Relaxed structures from a DFT study of interstitial H in amorphous In-Ga oxide (In:Ga = 3:1)

They can include metastable forms and reference structures, such as a clean host or a free molecule. Learned potentials proposed many of the starting structures, and made any amorphous part.

A periodic cell (Ga18HIn54O108, charge +1), relaxed in r2SCAN:
181
Lattice="13.3577 0 0 0 13.3577 0 0 0 13.3577" pbc="T T T"
Ga 11.671 10.349 0.037
O 2.175 13.315 0.034
In 1.005 8.687 0.11
O 8.771 2.352 0.153
O 0.148 10.563 0.206
In 13.296 4.696 0.263
O 11.586 5.912 0.538
O 11.694 8.541 0.47
O 8.292 8.749 0.473
O 6.506 5.964 0.669
O 2.803 10.076 0.685
O 11.752 3.083 0.89
Ga 11.504 13.185 0.889
O 10.658 11.526 0.982
O 3.548 2.441 1.058
In 10.093 4.397 1.057
Ga 4.364 9.166 1.235
O 13.228 0.019 1.391
In 1.37 1.625 1.402
In 1.387 11.827 1.386
O 6.506 3.06 1.582
In 6.518 11.908 1.567
O 1.369 4.506 1.719
O 4.889 13.141 1.716
O 1.187 7.615 1.807
In 2.717 6.1 1.879
O 9.366 6.242 1.976
In 8.178 1.918 2.091
O 4.235 7.57 2.116
O 10.426 0.574 2.222
In 11.412 7.171 2.243
Ga 8.386 9.035 2.229
O 5.468 10.23 2.179
Ga 4.824 3.05 2.292
O 7.763 13.333 2.515
O 9.508 3.359 2.842
O 4.371 4.79 2.774
In 5.899 6.357 2.771
O 8.026 10.745 2.752
O 2.234 0.251 2.872
In 11.456 2.265 2.892
In 9.677 12.064 2.939
O 0.168 2.296 3.159
O 9.873 8.499 3.212
O 0.865 10.742 3.184
O 7.143 8.082 3.327
O 12.077 5.372 3.397
In 1.093 8.659 3.518
In 4.198 0.175 3.635
In 0.582 4.325 3.682
O 11.175 10.975 3.828
O 4.924 2.123 3.911
O 1.924 5.978 4
O 12.484 8.059 3.959
In 8.78 6.841 4.131
In 6.284 10.118 4.1
O 7.398 5.305 4.201
Ga 12.901 11.376 4.308
Ga 7.301 0.068 4.369
O 5.808 12.363 4.42
O 7.553 1.911 4.509
O 12.935 13.155 4.543
In 1.308 1.003 4.625
O 2.11 3.129 4.811
In 3.469 4.837 4.779
O 4.354 9.931 4.843
O 10.804 2.248 4.878
O 4.866 6.568 4.875
O 8.803 12.558 4.886
In 9.038 3.451 5.019
In 10.933 9.24 4.981
In 12.299 6.315 5.293
O 1.97 8.646 5.291
Ga 6.064 2.594 5.532
O 10.399 7.206 5.564
O 3.11 13.3 5.563
In 3.898 8.115 5.825
O 7.531 10.095 5.76
In 11.744 0.775 5.935
O 12.761 10.315 5.899
O 4.904 3.983 6.008
O 13.097 4.495 5.973
In 6.352 5.64 6.147
In 3.884 11.361 6.17
Ga 8.836 11.412 6.318
O 10.149 4.684 6.355
O 7.81 7.154 6.432
O 0.429 1.405 6.542
O 7.459 3.755 6.529
O 5.74 1.194 6.682
O 10.039 10.052 6.698
In 1.383 3.3 6.808
O 10.604 12.642 6.821
O 2.469 5.147 7.048
Ga 7.179 8.829 7.048
In 0.927 9.284 6.958
O 13.288 7.281 7.057
O 5.346 8.853 7.222
In 9.499 6.343 7.434
O 2.228 10.859 7.375
In 3.764 0.792 7.466
In 11.681 3.84 7.466
O 4.988 12.301 7.633
O 11.217 1.834 7.736
Ga 1.55 6.541 7.733
O 2.716 7.957 7.723
In 11.602 11.021 7.766
O 7.96 12.159 7.839
O 3.015 2.601 7.942
O 5.242 6.127 7.922
Ga 6.691 0.231 7.989
In 4.202 4.339 8.109
O 13.172 12.441 8.242
O 8.114 1.475 8.271
In 9.719 0.259 8.436
O 0.129 3.205 8.534
O 10.323 7.729 8.697
O 7.87 9.071 8.707
Ga 1.466 11.799 8.748
In 13.09 1.111 8.751
In 7.691 3.46 8.763
O 12.947 9.646 8.751
In 4.543 7.961 8.95
O 5.657 3.281 9.048
O 11.728 5.247 9.128
In 12.315 7.462 9.136
O 2.723 13.128 9.113
O 8.848 5.152 9.178
O 10.058 11.604 9.41
O 0.894 6.482 9.476
Ga 8.367 10.698 9.508
In 4.746 11.763 9.63
O 5.87 0.347 9.703
O 11.256 0.49 9.902
O 4.164 9.804 9.902
In 0.291 4.491 10.106
H 10.963 1.399 10.263
In 8.922 7.845 10.255
O 6.728 11.149 10.326
O 1.202 11.288 10.534
O 4.168 6.832 10.623
O 0.412 1.232 10.724
Ga 13.111 10.131 10.66
In 5.454 2.241 10.803
In 10.305 4.761 10.793
O 2.184 4.541 10.898
O 10.481 2.635 10.959
O 7.629 2.823 10.965
O 12.462 8.43 11.041
O 8.859 9.742 11.097
Ga 10.666 12.502 11.134
O 8.947 0.046 11.238
In 2.104 0.107 11.219
In 2.19 6.63 11.337
In 6.952 12.849 11.52
O 3.517 1.752 11.581
O 10.294 6.775 11.555
O 7.248 7.377 11.573
O 1.926 8.703 11.637
O 11.687 11.018 11.609
O 3.946 12.149 11.611
O 12.359 4.253 11.699
Ga 9.024 1.843 11.761
In 3.446 10.083 11.853
O 5.219 4.099 12.084
In 12.434 2.125 12.174
In 7.072 9.544 12.214
In 5.247 6.451 12.358
Ga 11.893 7.241 12.446
O 11.285 0.398 12.534
O 6.102 1.076 12.531
In 3.067 3.645 12.583
O 0.377 6.611 12.599
O 8.901 4.828 12.699
O 5.063 8.876 12.836
In 7.052 3.727 13.017
O 7.018 11.458 13.042
O 0.959 2.786 13.069
O 3.269 5.839 13.163
In 4.218 0.57 13.312
In 8.409 6.754 13.347

A periodic cell (Ga18HIn54O108, charge +1), relaxed in HSE06:
181
Lattice="13.3577 0 0 0 13.3577 0 0 0 13.3577" pbc="T T T"
In 1.039 8.672 0.05
Ga 11.651 10.313 0.018
In 8.342 6.733 0.101
O 8.756 2.378 0.192
O 0.133 10.507 0.155
In 13.289 4.696 0.268
O 11.616 8.522 0.469
O 8.263 8.723 0.529
O 11.588 5.908 0.563
O 2.83 10.113 0.626
O 6.452 5.975 0.718
O 11.741 3.096 0.926
Ga 11.555 13.154 0.891
O 10.675 11.518 0.958
O 3.552 2.468 1.065
In 10.101 4.398 1.107
Ga 4.373 9.202 1.231
In 1.414 11.757 1.303
In 1.366 1.567 1.394
O 13.292 13.301 1.36
In 6.529 11.923 1.543
O 6.472 3.081 1.578
O 1.367 4.562 1.699
O 4.918 13.168 1.705
O 1.245 7.684 1.784
In 2.711 6.137 1.874
O 9.373 6.227 2.03
In 8.13 1.976 2.118
O 4.219 7.612 2.122
O 10.516 0.537 2.235
O 5.446 10.278 2.201
Ga 4.804 3.104 2.315
In 11.391 7.169 2.253
Ga 8.357 9.064 2.274
O 7.787 0.015 2.461
O 8.022 10.789 2.725
O 4.331 4.829 2.796
In 5.851 6.415 2.808
O 2.271 0.3 2.866
In 11.451 2.252 2.913
O 9.504 3.341 2.906
In 9.707 12.06 2.906
O 0.166 2.292 3.135
O 0.881 10.731 3.143
O 9.844 8.496 3.233
O 12.099 5.371 3.406
O 7.115 8.144 3.364
In 1.093 8.657 3.518
In 4.219 0.199 3.621
In 0.591 4.327 3.635
O 11.195 10.948 3.775
O 4.942 2.136 3.904
O 12.483 8.055 3.937
O 1.878 6.014 3.994
In 8.748 6.851 4.14
In 6.252 10.188 4.125
O 7.287 5.407 4.154
Ga 7.337 0.062 4.316
Ga 12.91 11.361 4.262
O 5.83 12.403 4.376
O 7.554 1.894 4.546
In 1.316 1.028 4.595
O 12.984 13.125 4.565
O 2.093 3.185 4.786
In 3.429 4.901 4.794
O 8.83 12.544 4.809
O 10.841 2.189 4.907
O 4.803 6.608 4.912
O 4.344 9.985 4.9
In 10.926 9.239 4.959
In 9.089 3.335 5.12
In 12.345 6.322 5.276
O 1.957 8.706 5.298
Ga 6.043 2.598 5.533
O 10.426 7.165 5.537
O 3.095 13.332 5.53
In 3.88 8.17 5.849
O 7.485 10.147 5.79
O 12.726 10.296 5.861
In 11.819 0.733 5.971
O 4.903 4.014 5.962
O 13.088 4.513 6.008
In 6.346 5.666 6.108
In 3.686 11.387 6.153
Ga 8.807 11.473 6.294
O 10.119 4.615 6.45
O 7.844 7.153 6.402
O 0.477 1.426 6.51
O 7.448 3.773 6.507
O 9.992 10.07 6.642
O 5.694 1.236 6.736
In 1.395 3.324 6.787
O 10.576 12.648 6.787
O 2.488 5.163 7.05
Ga 7.21 8.828 7.039
In 0.853 9.265 6.951
O 13.303 7.275 7.068
O 5.389 8.758 7.227
In 9.531 6.355 7.399
O 2.114 10.839 7.401
In 3.69 0.78 7.488
In 11.72 3.807 7.481
O 11.301 1.803 7.747
Ga 1.565 6.546 7.749
O 2.746 7.941 7.734
In 11.539 11.008 7.723
O 4.725 12.287 7.662
O 7.951 12.398 7.693
O 3.045 2.634 7.884
Ga 6.772 0.453 8.017
O 5.342 6.047 7.953
In 4.251 4.305 8.054
O 13.046 12.441 8.189
In 9.736 0.285 8.397
O 8.208 1.634 8.352
O 0.185 3.187 8.538
O 10.332 7.689 8.707
O 7.911 9.002 8.707
O 12.848 9.632 8.724
Ga 1.341 11.825 8.723
In 13.215 1.091 8.77
In 7.681 3.587 8.811
In 4.591 7.851 8.938
O 2.275 0.042 8.982
O 5.676 3.27 9.075
O 11.742 5.194 9.139
O 8.819 5.277 9.25
In 12.306 7.44 9.175
O 10.012 11.595 9.4
O 0.888 6.458 9.481
Ga 8.501 10.523 9.614
In 4.957 11.603 9.555
O 5.918 0.327 9.687
O 11.227 0.489 9.898
O 4.388 9.674 9.933
In 0.3 4.467 10.102
In 8.872 7.633 10.249
H 10.963 1.389 10.258
O 6.886 11.144 10.298
O 1.122 11.266 10.48
O 4.181 6.742 10.613
Ga 13.018 10.155 10.616
O 0.384 1.22 10.778
In 5.475 2.23 10.822
In 10.364 4.735 10.806
O 10.475 2.648 11.003
O 7.623 2.864 11.02
O 2.146 4.522 10.962
O 12.507 8.435 11.059
O 8.882 9.528 11.145
In 2.133 0.121 11.169
Ga 10.67 12.552 11.16
O 8.96 0.065 11.335
In 2.205 6.595 11.339
O 3.887 12.088 11.346
O 10.382 6.711 11.491
In 6.986 12.83 11.509
O 3.534 1.757 11.587
O 7.233 7.294 11.631
O 2.034 8.648 11.636
O 11.618 11.016 11.598
O 12.396 4.229 11.711
Ga 9.015 1.872 11.802
In 3.507 10.054 11.793
O 5.222 4.079 12.113
In 12.448 2.125 12.195
In 7.093 9.475 12.253
In 5.237 6.413 12.363
O 6.09 1.023 12.505
Ga 11.894 7.236 12.461
O 11.329 0.403 12.556
In 3.066 3.647 12.609
O 0.377 6.624 12.611
O 8.896 4.862 12.781
O 5.084 8.88 12.851
In 7.058 3.757 13.036
O 6.942 11.414 13.008
O 0.956 2.765 13.12
O 3.278 5.832 13.173
In 4.223 0.646 13.35
O 2.241 13.27 13.346

A periodic cell (Ga18HIn54O108, charge -1), relaxed in r2SCAN:
181
Lattice="13.3577 0 0 0 13.3577 0 0 0 13.3577" pbc="T T T"
In 4.267 0.644 0.034
Ga 11.694 10.354 0.015
O 2.258 13.306 0.094
In 13.138 4.47 0.2
In 0.981 8.88 0.25
O 0.159 10.739 0.168
O 8.678 2.441 0.357
O 8.358 8.778 0.445
O 11.585 5.897 0.55
O 11.902 8.533 0.451
O 6.507 5.976 0.679
O 2.801 10.124 0.746
O 10.705 11.469 1.048
Ga 11.607 13.114 1.012
O 3.479 2.475 1.083
O 11.671 3.117 1.067
In 10.007 4.359 1.104
Ga 4.373 9.202 1.258
In 1.349 1.615 1.421
In 1.471 11.832 1.482
O 13.317 13.329 1.53
O 6.366 3.136 1.636
In 6.57 11.964 1.567
O 1.274 4.473 1.668
O 1.083 7.523 1.722
In 2.66 6.055 1.816
O 4.966 13.22 1.781
O 9.355 6.233 1.979
O 4.168 7.584 2.096
Ga 8.412 9.075 2.199
O 5.464 10.302 2.174
O 10.543 0.518 2.317
In 8.001 2.047 2.279
In 11.423 7.107 2.268
Ga 4.702 3.094 2.367
O 7.798 0.03 2.566
O 8.047 10.783 2.736
O 4.248 4.83 2.821
In 5.834 6.383 2.763
O 2.284 0.26 2.926
In 11.419 2.291 2.976
O 9.442 3.398 2.998
In 9.703 12.074 2.987
O 0.844 10.565 3.14
O 0.169 2.264 3.212
O 9.882 8.507 3.178
O 7.118 8.145 3.261
O 12.02 5.273 3.487
In 1.07 8.395 3.563
In 4.237 0.178 3.7
In 0.555 4.323 3.656
O 11.198 10.979 3.873
O 4.892 2.151 3.963
O 1.839 6.058 3.956
O 12.441 7.943 4.002
O 7.248 5.405 4.145
In 8.707 6.873 4.094
In 6.31 10.148 4.085
Ga 12.964 11.286 4.302
Ga 7.335 0.063 4.422
O 5.841 12.374 4.468
O 7.537 1.917 4.57
O 13.058 13.058 4.632
In 1.349 1.032 4.673
O 4.38 9.969 4.826
O 10.792 2.143 4.941
O 2.042 3.231 4.872
In 3.383 4.92 4.865
O 4.79 6.602 4.888
O 8.841 12.575 4.929
In 10.937 9.23 4.995
In 9.126 3.405 5.173
O 1.989 8.736 5.272
In 12.129 6.162 5.418
O 10.311 7.236 5.529
Ga 6.064 2.618 5.593
O 3.147 13.295 5.604
O 7.571 10.137 5.723
In 3.888 8.175 5.83
In 11.794 0.657 5.947
O 12.749 10.28 5.912
O 4.91 4.018 6.018
In 6.328 5.678 6.136
O 12.983 4.46 6.216
In 3.916 11.35 6.211
O 7.745 7.228 6.35
O 10.198 4.781 6.427
Ga 8.885 11.477 6.405
O 7.497 3.807 6.535
O 0.548 1.373 6.605
O 5.744 1.21 6.732
O 10.055 10.071 6.712
In 1.29 3.332 6.933
O 2.482 5.148 7.029
O 13.29 7.291 7.04
Ga 7.147 8.907 7.009
In 0.913 9.279 6.956
O 10.535 12.676 6.951
O 5.314 8.925 7.227
In 9.446 6.504 7.429
O 2.248 10.829 7.381
In 3.776 0.789 7.504
O 5.033 12.295 7.649
O 11.389 1.74 7.666
Ga 1.541 6.534 7.718
O 2.711 7.959 7.696
In 11.503 3.827 7.822
In 11.566 11.042 7.838
O 5.198 6.152 7.903
O 7.88 12.018 7.899
Ga 6.74 0.187 8.008
O 3.033 2.615 7.966
In 4.247 4.317 8.134
O 8.129 1.421 8.208
O 13.215 12.394 8.249
In 9.897 0.537 8.64
O 10.382 7.885 8.644
O 0.08 3.225 8.723
O 7.833 9.092 8.664
In 13.142 1.077 8.769
In 7.871 3.502 8.81
O 12.951 9.674 8.775
Ga 1.5 11.755 8.775
In 4.525 7.949 8.933
O 5.795 3.347 9.067
In 12.339 7.521 9.148
O 2.823 13.031 9.128
O 9.91 3.368 9.255
O 11.767 5.449 9.298
O 8.574 5.746 9.251
O 0.967 6.525 9.463
Ga 8.369 10.72 9.474
O 10.044 11.717 9.468
In 4.794 11.728 9.639
O 5.913 0.338 9.736
O 4.145 9.777 9.897
O 11.421 0.62 10.093
In 8.83 7.761 10.149
In 0.198 4.622 10.275
O 6.736 11.127 10.389
O 4.156 6.848 10.632
O 1.284 11.175 10.555
O 0.658 1.042 10.652
In 10.169 4.83 10.733
Ga 13.1 10.139 10.672
In 5.541 2.253 10.807
O 2.195 4.483 10.852
O 8.854 9.671 11.016
O 7.655 2.831 11.085
O 12.568 8.414 11.088
Ga 10.732 12.571 11.141
In 2.186 6.576 11.347
In 2.275 13.346 11.264
O 8.992 0.107 11.377
In 7.008 12.858 11.541
O 3.601 1.727 11.6
O 12.104 3.853 11.6
O 10.248 6.825 11.614
O 7.174 7.402 11.623
O 11.663 10.982 11.585
O 4.005 12.072 11.639
H 10.385 2.574 11.665
In 3.438 10.025 11.845
In 12.514 1.806 11.869
Ga 9.046 1.892 11.947
O 1.954 8.585 11.85
O 5.205 4.102 12.083
O 0.194 6.132 12.194
In 7.1 9.562 12.188
In 5.256 6.48 12.355
Ga 11.925 7.179 12.419
In 3.054 3.615 12.534
O 6.141 1.063 12.577
O 11.417 0.26 12.65
O 8.882 4.835 12.691
O 5.06 8.913 12.863
O 0.874 2.661 13.018
In 7.008 3.782 13.081
O 7.093 11.462 13.067
O 3.263 5.799 13.15
In 8.447 6.785 13.301

A periodic cell (Ga18HIn54O108, charge -1), relaxed in HSE06:
181
Lattice="13.3577 0 0 0 13.3577 0 0 0 13.3577" pbc="T T T"
Ga 11.697 10.341 0.003
In 4.27 0.679 0.06
O 2.29 13.292 0.091
In 13.122 4.461 0.183
In 0.994 8.877 0.221
O 0.161 10.717 0.16
O 8.668 2.454 0.376
O 11.907 8.527 0.439
O 8.352 8.765 0.462
O 11.588 5.904 0.565
O 6.506 5.984 0.68
O 2.809 10.128 0.73
O 10.718 11.458 1.039
Ga 11.628 13.092 1.007
O 3.48 2.493 1.086
O 11.654 3.154 1.108
In 9.998 4.37 1.132
Ga 4.383 9.222 1.25
In 1.346 1.569 1.412
In 1.483 11.802 1.445
O 13.341 13.284 1.523
O 6.355 3.135 1.627
O 1.285 4.532 1.604
In 6.571 11.972 1.566
O 1.141 7.581 1.728
In 2.678 6.09 1.813
O 4.975 13.232 1.784
O 9.365 6.234 2.002
O 4.196 7.6 2.085
Ga 8.404 9.083 2.212
O 5.453 10.325 2.191
O 10.589 0.492 2.326
In 7.982 2.065 2.285
In 11.413 7.098 2.276
Ga 4.702 3.117 2.374
O 7.814 0.045 2.541
O 8.049 10.797 2.723
O 4.249 4.847 2.824
In 5.831 6.403 2.765
O 2.297 0.3 2.94
In 11.415 2.279 2.977
O 9.429 3.387 3.02
In 9.717 12.066 2.976
O 0.857 10.594 3.142
O 0.172 2.274 3.175
O 9.872 8.505 3.188
O 7.114 8.166 3.272
O 12.063 5.273 3.515
In 0.587 4.331 3.565
In 1.056 8.449 3.554
In 4.242 0.198 3.698
O 11.21 10.966 3.85
O 1.847 6.044 3.928
O 4.899 2.158 3.956
O 12.443 7.943 3.979
O 7.223 5.452 4.134
In 8.699 6.89 4.107
In 6.295 10.174 4.093
Ga 12.96 11.31 4.29
Ga 7.354 0.055 4.391
O 5.848 12.394 4.439
O 7.538 1.901 4.576
O 13.06 13.074 4.645
In 1.339 1.061 4.662
O 10.805 2.136 4.939
O 1.996 3.264 4.869
In 3.367 4.931 4.868
O 4.764 6.607 4.906
O 4.387 9.992 4.877
O 8.843 12.552 4.907
In 10.948 9.224 4.978
In 9.138 3.376 5.195
O 1.982 8.719 5.266
In 12.15 6.158 5.422
O 10.33 7.217 5.519
Ga 6.071 2.611 5.598
O 3.147 13.314 5.602
O 7.555 10.126 5.721
In 3.884 8.188 5.835
O 12.755 10.281 5.887
In 11.813 0.678 5.965
O 4.909 4.017 5.989
In 6.317 5.683 6.122
In 3.852 11.377 6.214
O 7.757 7.209 6.349
O 12.956 4.525 6.359
Ga 8.864 11.466 6.388
O 7.486 3.798 6.515
O 10.168 4.753 6.454
O 0.532 1.403 6.585
O 10.067 10.088 6.673
O 5.737 1.22 6.758
In 1.268 3.347 6.94
In 0.9 9.274 6.941
O 10.542 12.69 6.937
O 2.481 5.141 7.028
Ga 7.154 8.887 7.006
O 13.302 7.311 7.051
O 5.334 8.849 7.233
In 9.444 6.483 7.426
O 2.21 10.827 7.378
In 3.772 0.785 7.51
O 4.997 12.287 7.646
O 11.383 1.753 7.681
Ga 1.544 6.528 7.718
O 2.717 7.947 7.688
In 11.565 11.056 7.799
O 3.034 2.615 7.932
In 11.496 3.836 7.861
O 5.21 6.106 7.908
O 7.872 12.036 7.873
Ga 6.745 0.204 8.02
In 4.272 4.279 8.09
O 8.14 1.425 8.243
O 13.198 12.416 8.228
In 9.902 0.519 8.622
O 10.387 7.842 8.641
O 7.871 9.1 8.642
O 12.904 9.68 8.748
In 13.126 1.08 8.787
O 0.088 3.202 8.755
In 7.869 3.502 8.826
Ga 1.474 11.766 8.772
In 4.518 7.904 8.925
O 5.802 3.339 9.086
In 12.343 7.509 9.144
O 2.794 13.043 9.108
O 9.896 3.401 9.276
O 11.775 5.445 9.337
O 8.566 5.756 9.253
O 0.975 6.5 9.461
Ga 8.374 10.715 9.473
O 10.024 11.727 9.464
In 4.81 11.7 9.621
O 5.91 0.33 9.736
O 4.187 9.745 9.882
O 11.398 0.619 10.093
In 8.833 7.753 10.141
In 0.194 4.615 10.286
O 6.751 11.138 10.378
O 1.249 11.148 10.522
O 4.157 6.838 10.64
Ga 13.059 10.143 10.637
O 0.647 0.987 10.662
In 10.172 4.84 10.747
In 5.55 2.244 10.82
O 2.16 4.471 10.926
O 8.838 9.65 11.011
O 7.648 2.827 11.114
O 12.574 8.412 11.071
Ga 10.72 12.581 11.149
In 2.306 0 11.25
O 8.986 0.097 11.438
In 2.188 6.556 11.355
In 7.009 12.845 11.541
O 3.607 1.738 11.617
O 12.113 3.828 11.609
O 10.246 6.817 11.617
O 7.178 7.4 11.636
O 11.645 10.983 11.581
O 3.974 12.034 11.578
H 10.383 2.575 11.677
In 3.462 9.993 11.813
In 12.534 1.791 11.872
O 1.99 8.557 11.858
Ga 9.042 1.891 11.97
O 5.216 4.094 12.096
O 0.18 6.133 12.193
In 7.115 9.553 12.202
In 5.263 6.478 12.352
Ga 11.924 7.178 12.416
O 6.122 1.032 12.564
In 3.081 3.631 12.564
O 11.438 0.259 12.654
O 8.884 4.844 12.721
O 5.074 8.931 12.863
O 0.838 2.626 13.053
In 7.016 3.793 13.086
O 7.052 11.45 13.065
O 3.293 5.812 13.155
In 8.436 6.784 13.311

A periodic cell (Ga18In54O108), relaxed in r2SCAN:
180
Lattice="13.3577 0 0 0 13.3577 0 0 0 13.3577" pbc="T T T"
In 4.357 0.724 0.014
Ga 11.697 10.379 0.003
O 0.167 10.751 0.126
O 2.356 13.315 0.053
In 13.124 4.453 0.173
In 0.99 8.9 0.223
O 8.742 2.446 0.351
O 11.897 8.554 0.438
O 8.375 8.811 0.422
O 11.613 5.923 0.55
O 6.521 6.017 0.64
O 2.816 10.154 0.684
O 3.505 2.506 1.043
O 10.707 11.501 1.026
Ga 11.572 13.164 0.97
O 11.688 3.138 1.09
In 10.048 4.397 1.123
Ga 4.379 9.233 1.22
O 13.326 0.013 1.338
In 1.375 1.63 1.366
In 1.478 11.862 1.425
In 6.616 11.97 1.522
O 6.374 3.135 1.566
O 1.302 4.485 1.602
O 1.083 7.543 1.696
O 5.06 13.299 1.724
In 2.668 6.086 1.78
O 9.374 6.267 1.963
O 4.175 7.615 2.057
O 5.459 10.345 2.134
Ga 8.428 9.091 2.181
O 10.583 0.528 2.345
In 8.01 2.083 2.276
Ga 4.721 3.135 2.336
In 11.442 7.141 2.261
O 7.837 0.052 2.513
O 8.061 10.804 2.7
O 4.257 4.861 2.785
In 5.83 6.427 2.752
O 2.287 0.262 2.866
In 11.444 2.305 2.984
O 9.455 3.422 2.991
In 9.728 12.082 2.979
O 0.852 10.599 3.096
O 0.203 2.267 3.157
O 7.12 8.172 3.23
O 9.888 8.526 3.173
O 12.047 5.266 3.486
In 1.08 8.429 3.534
In 4.245 0.203 3.63
In 0.585 4.335 3.583
O 11.217 10.975 3.849
O 4.901 2.171 3.914
O 1.847 6.075 3.916
O 12.459 7.953 3.987
In 6.31 10.175 4.048
O 7.244 5.427 4.096
In 8.708 6.896 4.081
Ga 12.977 11.302 4.28
Ga 7.344 0.071 4.367
O 5.842 12.396 4.388
O 7.546 1.927 4.529
In 1.354 1.056 4.635
O 13.059 13.083 4.583
In 3.378 4.935 4.84
O 4.385 9.975 4.783
O 10.823 2.166 4.944
O 2.022 3.255 4.854
O 4.785 6.619 4.855
O 8.842 12.588 4.901
In 10.954 9.238 4.987
In 9.151 3.41 5.166
O 1.994 8.791 5.242
In 12.156 6.162 5.409
O 10.334 7.231 5.505
O 3.137 13.331 5.537
Ga 6.072 2.625 5.552
O 7.575 10.148 5.682
In 3.886 8.191 5.8
In 11.815 0.661 5.943
O 12.758 10.303 5.896
O 4.914 4.023 5.969
In 6.332 5.688 6.087
In 3.834 11.371 6.115
O 12.976 4.502 6.315
O 7.759 7.232 6.296
Ga 8.884 11.489 6.373
O 7.5 3.814 6.488
O 10.184 4.774 6.454
O 0.555 1.375 6.586
O 5.744 1.218 6.687
O 10.056 10.084 6.691
In 1.281 3.334 6.937
In 0.909 9.28 6.942
O 10.532 12.693 6.935
O 2.488 5.143 6.998
O 13.29 7.31 7.026
Ga 7.147 8.909 6.959
O 5.32 8.916 7.204
In 9.459 6.534 7.399
O 2.23 10.845 7.363
In 3.777 0.792 7.46
O 5.003 12.29 7.542
O 11.399 1.747 7.662
Ga 1.529 6.517 7.691
O 2.701 7.943 7.651
In 11.557 11.054 7.826
O 3.043 2.614 7.949
In 11.501 3.836 7.852
O 5.215 6.144 7.857
O 7.864 12.022 7.862
Ga 6.738 0.199 7.96
In 4.26 4.316 8.079
O 8.12 1.437 8.177
O 13.197 12.407 8.254
In 9.892 0.572 8.626
O 10.413 7.887 8.631
O 7.888 9.068 8.592
In 7.906 3.534 8.733
In 13.134 1.081 8.782
O 0.085 3.206 8.757
O 12.946 9.696 8.774
Ga 1.478 11.755 8.769
In 4.511 7.917 8.886
O 5.835 3.372 9.005
O 2.827 13.019 9.095
O 8.591 5.744 9.22
In 12.362 7.521 9.152
O 9.909 3.329 9.291
O 11.748 5.45 9.343
O 0.958 6.496 9.436
Ga 8.365 10.707 9.406
O 10.021 11.744 9.449
In 4.714 11.642 9.477
O 5.867 0.338 9.666
O 4.049 9.731 9.84
O 11.384 0.654 10.116
In 8.85 7.772 10.113
O 6.651 10.99 10.239
In 0.135 4.596 10.32
O 4.155 6.811 10.582
O 1.306 11.161 10.553
O 0.665 0.957 10.662
In 5.585 2.313 10.744
In 10.129 4.825 10.738
Ga 13.081 10.174 10.666
O 2.155 4.456 10.856
O 8.845 9.692 10.971
O 7.674 2.929 11.099
O 12.579 8.438 11.094
Ga 10.653 12.6 11.136
In 2.349 13.341 11.241
O 8.838 0.027 11.329
In 2.178 6.557 11.297
In 6.796 12.681 11.39
O 3.709 1.717 11.597
O 11.952 3.75 11.613
O 10.23 6.851 11.62
O 7.197 7.397 11.596
O 11.656 11.046 11.583
O 4.11 12.061 11.55
O 1.976 8.547 11.848
In 3.425 10.032 11.801
In 12.527 1.745 11.866
O 5.206 4.097 12.053
O 0.14 6.072 12.111
In 7.104 9.524 12.148
Ga 8.374 1.587 12.16
In 5.236 6.585 12.34
Ga 11.92 7.194 12.406
O 6.381 1.047 12.503
In 3.082 3.648 12.515
O 11.207 0.376 12.65
O 8.92 4.855 12.713
O 5.053 8.884 12.822
O 0.871 2.665 12.965
O 7 11.42 12.997
In 7.002 3.978 13.094
O 3.276 5.827 13.116
In 8.513 6.829 13.273
